Relaxed structures from a DFT study of interstitial H in amorphous InGaZnO4 of low density (5.24 g/cm³)

They can include metastable forms and reference structures, such as a clean host or a free molecule. Learned potentials proposed many of the starting structures, and made any amorphous part.

A periodic cell (Ga24HIn24O96Zn24, charge -1), relaxed in r2SCAN:
169
Lattice="13.1051 0 0 0 13.1051 0 0 0 13.1051" pbc="T T T"
Ga 9.813 7.444 0.012
O 5.724 12.643 0.047
Zn 10.678 4.424 0.142
Zn 4.955 2.072 0.182
O 0.273 10.518 0.157
O 1.297 5.422 0.323
O 11.464 8.116 0.259
O 5.125 4.115 0.382
O 9.302 5.739 0.448
O 5.421 9.328 0.504
Zn 7.396 9.588 0.51
Ga 4.65 11.109 0.473
In 2.463 7.161 0.637
Zn 12.476 12.111 0.678
O 3.227 1.41 0.833
O 2.84 11.413 0.774
O 10.913 0.164 0.975
O 8.196 12.527 1.046
O 6.563 6.639 1.095
O 8.736 8.309 1.244
O 6.33 2.142 1.654
O 10.192 3.213 1.676
Ga 0.539 4.391 1.685
O 12.022 5.423 1.774
O 1.142 8.318 1.81
In 1.566 0.8 1.889
Ga 8.148 6.155 1.852
Zn 5.322 7.878 1.866
Zn 1.44 10.323 1.924
Zn 11.634 1.89 2.049
O 0.35 2.568 1.984
H 7.654 10.293 2.025
Ga 5.623 3.869 2.123
In 12.434 7.501 2.054
In 6.411 0.066 2.156
Ga 9.57 12.856 2.322
O 3.63 7.126 2.388
O 5.099 11.503 2.366
O 0.287 12.133 2.483
In 8.36 2.705 2.551
O 7.293 4.537 2.584
Zn 9.718 9.281 2.59
Zn 6.434 10.283 3.112
O 8.176 0.774 3.229
O 1.314 5.039 3.288
O 10.016 11.241 3.263
In 10.771 4.717 3.356
O 9.219 6.258 3.354
O 11.292 8.519 3.401
O 10.89 0.8 3.514
O 4.408 3.933 3.459
O 2.583 10.268 3.485
Zn 3.201 5.575 3.56
O 2.514 0.519 3.683
O 5.682 8.629 3.73
In 3.787 11.973 3.985
O 5.317 0.569 4.052
In 12.139 12.306 4.112
In 3.565 8.657 4.225
O 9.198 3.505 4.33
O 7.274 11.554 4.298
O 12.043 3.338 4.356
O 8.726 8.935 4.452
Zn 8.105 5.083 4.647
Ga 8.873 10.791 4.719
Ga 0.486 4.233 4.753
In 4.596 2.376 4.914
O 11.745 5.981 4.853
Zn 10.533 2.06 5.044
In 10.329 7.554 5.043
Zn 7.009 8.055 5.036
O 3.446 6.811 5.101
Ga 1.77 1.232 5.207
O 1.943 3.08 5.224
In 7.101 0.302 5.286
O 6.689 6.119 5.415
O 0.21 0.42 5.525
O 4.208 10.64 5.555
O 11.536 11.691 5.94
O 9.045 0.839 5.955
O 6.579 2.324 5.962
Zn 4.821 5.91 6.04
O 3.345 1.008 6.171
O 9.37 5.935 6.178
O 4.277 3.98 6.348
O 8.886 11.032 6.521
O 0.473 4.672 6.594
In 11.258 4.872 6.593
O 10.49 2.993 6.848
Ga 2.413 3.976 6.9
Zn 9.998 12.564 6.902
O 7.403 8.361 7.014
O 10.496 8.629 7
O 6.088 12.53 6.962
Ga 12.832 12.602 7.131
In 8.512 2.536 7.152
Ga 4.695 11.302 7.161
In 7.698 6.22 7.395
Zn 5.659 3.284 7.513
Ga 8.85 9.454 7.456
O 2.648 5.555 7.839
O 0.309 10.937 7.773
O 5.468 6.499 7.908
Ga 2.851 0.871 7.953
O 7.381 4.163 8.038
In 12.238 9.317 7.979
O 11.308 0.047 8.196
Zn 0.624 5.925 8.168
O 1.083 0.305 8.251
O 2.376 2.71 8.317
O 0.552 7.842 8.261
Zn 5.651 8.352 8.274
O 3.594 12.295 8.358
O 11.531 5.647 8.516
O 5.196 10.123 8.47
Ga 6.254 0.283 8.551
O 7.899 1.087 8.596
O 5.004 1.711 8.605
Ga 4.015 5.879 8.989
O 8.428 10.101 9.12
O 12.432 2.864 9.171
O 8.633 6.594 9.269
Zn 1.34 11.702 9.256
Ga 11.353 1.407 9.375
Ga 1.087 3.166 9.558
O 9.841 2.541 9.723
Zn 11.027 4.125 9.73
O 4.923 4.403 9.682
O 3.571 7.482 9.802
Zn 7.032 4.569 9.939
In 10.751 7.008 9.903
O 11.164 9.069 9.852
Zn 6.636 10.488 9.864
O 1.033 4.971 9.96
In 1.574 8.058 10.084
O 6.15 12.39 10.092
Ga 5.112 2.643 10.22
Zn 4.252 11.944 10.221
Ga 8.318 1.679 10.304
O 6.309 8.479 10.348
O 0.867 10.067 10.415
Ga 7.664 7.305 10.664
O 6.926 2.785 10.759
In 9.484 10.117 10.839
O 2.387 12.389 10.83
O 11.652 0.882 11.137
O 12.963 7.386 11.12
O 1.289 2.314 11.163
O 10.974 5.374 11.263
O 6.92 5.802 11.411
O 8.629 0.313 11.487
O 4.369 1.689 11.498
O 9.191 8.021 11.472
In 4.524 8.484 11.547
O 4.272 10.575 11.612
In 0.021 5.367 11.728
In 12.349 9.373 11.829
O 7.686 10.605 11.933
O 10.88 11.01 11.989
In 2.527 0.91 12.063
Ga 12.839 1.894 12.101
O 2.391 8.538 12.125
In 2.07 10.672 12.089
Zn 10.401 12.935 12.194
Ga 7.411 12.385 12.431
O 4.265 6.723 12.606
O 12.336 3.553 12.695
Ga 5.726 5.69 12.819
O 0.562 0.535 13.102

A periodic cell (Ga24HIn24O96Zn24, charge -1), relaxed in HSE06:
169
Lattice="13.1051 0 0 0 13.1051 0 0 0 13.1051" pbc="T T T"
O 5.742 12.637 0.042
Zn 10.673 4.41 0.142
Zn 4.933 2.098 0.183
O 0.283 10.521 0.156
O 1.303 5.411 0.339
O 11.431 8.124 0.261
O 5.106 4.125 0.406
O 9.299 5.73 0.436
O 5.444 9.345 0.51
Zn 7.414 9.608 0.52
Ga 4.664 11.115 0.466
In 2.446 7.168 0.623
Zn 12.503 12.122 0.687
O 3.216 1.395 0.811
O 2.858 11.386 0.779
O 10.909 0.141 0.965
O 6.549 6.612 1.124
O 8.189 12.504 1.054
O 8.726 8.288 1.237
O 6.332 2.144 1.643
O 10.187 3.213 1.675
Ga 0.547 4.41 1.715
O 12.026 5.429 1.787
Ga 8.15 6.142 1.841
O 1.12 8.303 1.797
In 1.565 0.831 1.881
O 0.34 2.583 1.944
Zn 5.315 7.881 1.855
Zn 1.455 10.311 1.918
Zn 11.625 1.891 2.043
In 12.413 7.508 2.034
In 6.417 0.079 2.142
Ga 5.631 3.863 2.131
H 7.674 10.27 2.064
Ga 9.571 12.838 2.313
O 3.611 7.141 2.377
O 5.107 11.53 2.366
In 8.368 2.705 2.546
O 0.299 12.166 2.488
O 7.302 4.52 2.579
Zn 9.701 9.26 2.597
Zn 6.418 10.305 3.135
O 8.184 0.781 3.203
O 1.308 5.032 3.317
O 9.22 6.246 3.338
O 10.01 11.231 3.255
In 10.772 4.719 3.358
O 11.278 8.485 3.399
O 10.889 0.796 3.503
O 4.418 3.927 3.465
O 2.585 10.261 3.493
Zn 3.195 5.576 3.553
O 2.517 0.528 3.665
O 5.665 8.64 3.729
O 5.327 0.588 4.045
In 3.779 11.98 3.965
In 12.158 12.339 4.105
In 3.551 8.638 4.183
O 12.041 3.337 4.333
O 9.199 3.513 4.311
O 7.29 11.561 4.311
O 8.731 8.928 4.465
Zn 8.105 5.095 4.632
Ga 8.884 10.789 4.714
Ga 0.463 4.241 4.779
In 4.617 2.377 4.918
O 11.721 5.964 4.876
Zn 10.515 2.071 5.03
In 10.329 7.548 5.048
Zn 7.002 8.056 5.027
O 3.441 6.821 5.088
Ga 1.778 1.238 5.19
O 1.91 3.082 5.242
In 7.099 0.309 5.271
O 6.676 6.121 5.406
O 0.243 0.395 5.526
O 4.202 10.706 5.549
O 9.029 0.846 5.947
O 6.586 2.332 5.949
O 11.53 11.72 5.905
Zn 4.802 5.909 6.037
O 3.34 1.03 6.164
O 9.35 5.952 6.177
O 4.271 3.971 6.341
O 8.913 11.012 6.515
O 0.453 4.675 6.61
In 11.225 4.876 6.607
O 10.454 3.011 6.835
Ga 2.414 3.952 6.906
Zn 9.99 12.572 6.888
O 7.405 8.355 7.013
O 10.505 8.609 7.013
O 6.126 12.556 6.964
In 8.494 2.531 7.143
Ga 4.72 11.345 7.146
Ga 12.812 12.576 7.12
In 7.667 6.217 7.372
Ga 8.857 9.442 7.443
Zn 5.663 3.291 7.507
O 0.226 10.912 7.81
Ga 2.814 0.847 7.931
O 2.654 5.521 7.852
O 5.45 6.512 7.895
O 7.384 4.171 8.022
In 12.239 9.253 8.023
O 11.3 0.061 8.179
O 1.074 0.252 8.239
Zn 0.636 5.918 8.174
O 2.359 2.679 8.312
O 0.575 7.828 8.309
Zn 5.646 8.366 8.265
O 5.214 10.145 8.437
O 3.646 12.342 8.353
O 11.485 5.644 8.514
Ga 6.275 0.306 8.554
O 7.924 1.108 8.611
O 5.062 1.746 8.618
Ga 4.019 5.881 8.992
O 8.459 10.07 9.12
O 12.438 2.844 9.164
O 8.55 6.567 9.277
Zn 1.265 11.69 9.296
Ga 11.353 1.397 9.379
Ga 1.085 3.159 9.558
O 4.931 4.418 9.694
O 9.869 2.541 9.773
Zn 11.07 4.116 9.76
O 3.578 7.472 9.823
Zn 6.659 10.504 9.824
Zn 7.042 4.581 9.938
In 10.62 6.966 9.86
O 11.174 8.969 9.884
O 1.005 4.954 9.962
In 1.606 8.065 10.118
O 6.167 12.393 10.077
Ga 5.138 2.66 10.227
Zn 4.261 11.944 10.209
Ga 8.335 1.691 10.322
O 6.288 8.502 10.345
O 0.877 10.057 10.439
Ga 7.61 7.312 10.677
O 6.949 2.805 10.769
In 9.495 10.079 10.841
O 2.387 12.386 10.836
O 11.679 0.851 11.125
O 1.291 2.306 11.156
O 10.994 5.427 11.249
O 0.009 7.403 11.265
O 6.89 5.811 11.426
O 8.635 0.327 11.506
O 4.36 1.724 11.493
O 9.15 8.002 11.465
In 4.534 8.504 11.565
O 4.287 10.589 11.611
In 0.031 5.377 11.736
In 12.37 9.346 11.851
O 7.726 10.608 11.937
O 10.905 10.986 11.934
In 2.532 0.917 12.043
Ga 12.841 1.89 12.087
In 2.084 10.682 12.098
O 2.448 8.576 12.153
Zn 10.416 12.91 12.176
Ga 7.428 12.38 12.434
O 12.301 3.553 12.621
O 4.271 6.75 12.629
Ga 5.708 5.692 12.836
O 0.57 0.55 13.101
Ga 9.796 7.434 13.103

A periodic cell (Ga24HIn24O96Zn24, charge -1), relaxed in r2SCAN:
169
Lattice="13.1051 0 0 0 13.1051 0 0 0 13.1051" pbc="T T T"
Zn 5.093 1.578 0.129
Zn 10.672 4.517 0.122
Ga 9.691 7.631 0.108
O 5.715 12.571 0.108
O 5.219 4.063 0.244
O 1.273 5.454 0.244
O 0.198 10.533 0.238
O 11.428 8.161 0.292
O 9.321 5.879 0.514
In 2.564 7.093 0.588
Zn 7.597 10.119 0.597
O 3.274 1.206 0.715
Ga 4.632 11.015 0.717
Zn 12.508 12.226 0.666
O 5.725 9.528 0.812
O 10.823 0.121 0.979
O 2.814 10.986 1.027
O 6.636 6.652 1.173
O 8.773 8.737 1.245
O 8.213 11.875 1.289
O 6.416 1.909 1.535
O 10.239 3.185 1.615
Ga 0.498 4.409 1.586
O 11.973 5.4 1.704
In 1.573 0.954 1.799
O 0.309 2.609 1.824
O 1.257 8.22 1.841
Ga 5.651 3.626 1.939
Ga 8.117 5.935 1.912
In 12.514 7.42 1.955
Zn 5.448 7.957 1.967
Zn 1.205 10.257 2.056
Zn 11.664 1.826 2.174
In 6.598 12.917 2.219
O 3.776 6.89 2.268
O 0.335 12.515 2.385
Ga 9.658 12.655 2.359
In 8.437 2.575 2.462
O 7.298 4.329 2.488
Zn 9.94 9.286 2.605
O 4.95 11.619 2.587
O 8.316 0.662 3.165
O 1.264 5.065 3.174
O 4.474 3.736 3.314
In 10.787 4.617 3.318
Zn 3.241 5.284 3.397
O 9.197 6.137 3.39
O 11.402 8.353 3.416
O 10.11 11.129 3.38
O 10.986 0.656 3.582
O 2.544 0.907 3.626
H 12.706 9.546 3.84
O 0.224 10.296 3.763
O 5.625 8.5 3.873
In 3.144 8.244 4.008
Zn 5.647 10.366 4.029
O 5.543 0.759 4.1
O 7.205 11.531 4.234
In 12.335 12.155 4.151
In 3.866 12.585 4.16
O 12.124 3.25 4.261
O 9.24 3.38 4.268
O 8.762 8.831 4.408
Ga 8.784 10.68 4.639
Ga 0.408 4.412 4.716
Zn 8.173 4.904 4.733
O 11.794 5.842 4.822
Zn 7.085 7.9 4.942
Zn 10.594 1.982 5.043
In 4.771 2.501 4.981
O 3.323 6.368 5.001
In 10.35 7.447 5.016
Ga 1.726 1.455 5.188
O 1.942 3.271 5.193
In 7.231 0.314 5.35
O 6.765 5.987 5.427
O 4.282 11.031 5.433
O 0.341 0.391 5.569
Zn 4.866 5.922 5.938
O 9.114 0.816 6.04
O 3.344 1.039 6.108
O 6.715 2.369 6.074
O 11.662 11.652 6.051
O 9.418 5.872 6.19
O 4.348 3.986 6.403
O 8.875 11.009 6.422
O 0.418 4.724 6.603
In 11.289 4.839 6.654
O 10.537 2.955 6.814
Ga 2.447 4.091 6.832
O 7.416 8.332 6.948
O 10.508 8.612 6.917
Zn 10.09 12.474 6.852
O 6.194 12.584 7.024
Ga 4.741 11.433 7.15
Ga 12.91 12.616 7.182
In 8.602 2.494 7.311
In 7.74 6.214 7.412
Ga 8.866 9.432 7.367
Zn 5.753 3.373 7.58
O 2.626 5.612 7.824
O 5.456 6.513 7.829
Ga 2.857 0.935 7.928
In 12.209 9.395 7.878
O 0.371 10.961 7.888
O 7.462 4.198 8.141
Zn 0.61 5.995 8.13
Zn 5.683 8.373 8.133
O 11.339 0.057 8.213
O 2.327 2.763 8.211
O 0.501 7.903 8.234
O 1.147 0.308 8.351
O 5.169 10.148 8.38
O 3.807 12.485 8.409
O 11.504 5.678 8.543
Ga 6.162 0.378 8.609
O 5.013 1.849 8.649
O 7.853 1.071 8.723
Ga 4.012 5.938 8.936
O 8.428 10.139 9.002
O 12.373 2.898 9.17
O 8.66 6.699 9.257
Ga 11.303 1.433 9.362
Zn 1.199 11.733 9.444
Ga 1.044 3.228 9.459
O 9.766 2.59 9.624
O 4.917 4.511 9.738
O 3.5 7.542 9.709
Zn 6.644 10.425 9.741
Zn 10.98 4.167 9.752
O 11.143 9.14 9.774
O 1.007 5.022 9.906
In 10.774 7.07 9.929
Zn 7.055 4.647 10.008
In 1.484 8.098 10.066
O 6.284 8.463 10.222
O 6.108 12.391 10.166
Ga 5.092 2.765 10.296
Zn 4.181 11.834 10.26
Ga 8.29 1.767 10.382
O 0.807 10.085 10.55
Ga 7.685 7.372 10.666
In 9.474 10.162 10.735
O 6.905 2.873 10.828
O 2.38 12.288 10.929
O 1.243 2.359 11.06
O 12.847 7.42 11.086
O 11.477 0.969 11.158
O 10.904 5.397 11.265
O 4.412 1.574 11.419
In 4.484 8.458 11.386
O 7 5.875 11.462
O 9.19 8.108 11.486
O 8.454 0.441 11.654
In 13.087 5.396 11.665
O 4.278 10.512 11.714
O 7.629 10.672 11.714
In 2.476 0.974 11.93
In 12.269 9.431 11.858
O 10.824 11.062 11.93
Ga 7.01 12.396 11.89
Ga 12.776 1.947 12.03
O 2.362 8.454 12.075
In 2.057 10.581 12.239
Zn 10.26 12.934 12.228
O 12.317 3.611 12.61
O 4.389 6.795 12.562
Ga 5.804 5.717 12.883
O 0.546 0.589 12.955

A periodic cell (Ga24HIn24O96Zn24, charge -1), relaxed in HSE06:
169
Lattice="13.1051 0 0 0 13.1051 0 0 0 13.1051" pbc="T T T"
Zn 5.054 1.897 0.09
Zn 10.682 4.471 0.138
Ga 9.678 7.628 0.106
O 5.698 12.537 0.081
O 1.297 5.428 0.226
O 5.212 4.066 0.317
O 11.399 8.19 0.301
O 0.23 10.57 0.251
O 9.341 5.871 0.513
In 2.576 7.06 0.565
Zn 7.584 10.109 0.597
O 3.304 1.266 0.693
Ga 4.655 11.008 0.7
Zn 12.548 12.253 0.742
O 5.711 9.503 0.795
O 10.768 0.04 0.978
O 2.837 10.983 1.003
O 6.632 6.604 1.206
O 8.762 8.719 1.252
O 8.146 11.866 1.3
O 6.411 1.954 1.517
O 10.283 3.165 1.641
Ga 0.544 4.487 1.635
O 0.335 2.704 1.743
O 11.993 5.415 1.708
In 1.618 1.096 1.776
O 1.209 8.134 1.769
Ga 8.148 5.927 1.91
Ga 5.696 3.659 2.02
In 12.452 7.434 1.952
Zn 5.452 7.947 1.976
Zn 1.335 10.083 1.994
In 6.537 12.983 2.127
O 3.77 6.9 2.246
Zn 11.787 1.727 2.264
Ga 9.59 12.639 2.352
O 0.059 13.041 2.432
In 8.495 2.564 2.474
O 7.355 4.318 2.507
Zn 9.915 9.284 2.627
O 4.965 11.633 2.574
O 8.235 0.665 3.133
O 1.283 5.086 3.233
In 10.815 4.588 3.309
O 4.495 3.768 3.361
Zn 3.26 5.342 3.43
O 9.239 6.135 3.375
O 11.415 8.381 3.434
O 10.059 11.128 3.377
O 0.165 10.497 3.507
O 10.833 0.681 3.623
O 2.523 0.853 3.616
H 12.714 9.723 3.698
O 5.664 8.518 3.866
In 3.159 8.309 4.019
Zn 5.668 10.384 4.014
O 5.514 0.777 4.089
In 3.879 12.576 4.139
O 12.15 3.225 4.239
In 12.273 12.271 4.152
O 9.255 3.396 4.27
O 7.212 11.523 4.294
O 8.784 8.823 4.437
Ga 0.403 4.397 4.742
Zn 8.208 4.934 4.724
Ga 8.786 10.676 4.671
O 11.783 5.813 4.83
Zn 7.099 7.895 4.946
In 4.765 2.495 4.997
O 3.372 6.452 5.005
In 10.375 7.443 5.016
Zn 10.553 2.003 5.066
Ga 1.721 1.435 5.171
O 1.929 3.251 5.212
In 7.213 0.32 5.31
O 6.779 5.984 5.436
O 4.288 11.049 5.426
O 0.33 0.407 5.591
Zn 4.873 5.922 5.952
O 11.639 11.694 6.011
O 9.068 0.814 6.055
O 3.329 1.033 6.097
O 6.705 2.371 6.053
O 9.427 5.896 6.195
O 4.339 3.979 6.402
O 8.905 10.977 6.451
O 0.397 4.705 6.616
In 11.274 4.843 6.673
O 10.493 2.981 6.822
Ga 2.448 4.042 6.854
O 10.537 8.59 6.923
Zn 10.066 12.481 6.861
O 7.436 8.313 6.96
O 6.205 12.597 7.012
Ga 4.762 11.443 7.136
Ga 12.873 12.595 7.178
In 8.575 2.481 7.306
In 7.746 6.205 7.406
Ga 8.893 9.401 7.375
Zn 5.763 3.378 7.562
O 2.627 5.565 7.833
O 5.452 6.522 7.83
Ga 2.812 0.888 7.9
In 12.216 9.318 7.936
O 0.289 10.933 7.902
O 7.472 4.195 8.127
Zn 0.621 5.965 8.147
Zn 5.713 8.381 8.13
O 11.319 0.056 8.214
O 2.315 2.715 8.219
O 1.126 0.253 8.337
O 0.533 7.873 8.274
O 5.19 10.158 8.365
O 3.803 12.48 8.383
Ga 6.192 0.375 8.599
O 5.058 1.846 8.627
O 11.488 5.663 8.555
O 7.871 1.082 8.737
Ga 4.014 5.937 8.926
O 8.445 10.085 9.014
O 12.377 2.86 9.167
O 8.625 6.657 9.273
Ga 11.303 1.404 9.393
Zn 1.157 11.707 9.449
Ga 1.039 3.195 9.472
O 9.79 2.567 9.694
O 4.933 4.514 9.713
O 3.482 7.513 9.731
Zn 6.662 10.416 9.745
Zn 11.014 4.138 9.791
O 11.138 9.065 9.793
O 0.991 4.985 9.917
In 10.734 7.031 9.936
Zn 7.07 4.641 10.007
In 1.487 8.077 10.111
O 6.112 12.387 10.148
Ga 5.106 2.766 10.242
O 6.272 8.448 10.224
Zn 4.186 11.802 10.218
Ga 8.296 1.76 10.404
O 0.808 10.064 10.567
Ga 7.66 7.355 10.673
In 9.475 10.117 10.741
O 6.907 2.871 10.829
O 2.392 12.275 10.913
O 1.261 2.312 11.05
O 11.523 0.896 11.163
O 12.892 7.415 11.155
O 10.908 5.421 11.266
O 4.395 1.645 11.404
In 4.481 8.441 11.384
O 6.993 5.859 11.479
O 9.156 8.088 11.493
O 8.444 0.421 11.655
In 13.085 5.382 11.671
O 4.277 10.486 11.674
O 7.637 10.667 11.702
In 2.508 0.947 11.922
In 12.288 9.43 11.893
O 10.835 11.019 11.889
Ga 6.997 12.384 11.884
Ga 12.801 1.911 12.027
O 2.389 8.463 12.096
In 2.076 10.588 12.221
Zn 10.265 12.895 12.228
O 12.256 3.58 12.478
O 4.396 6.772 12.545
Ga 5.805 5.709 12.897
O 0.604 0.583 12.959
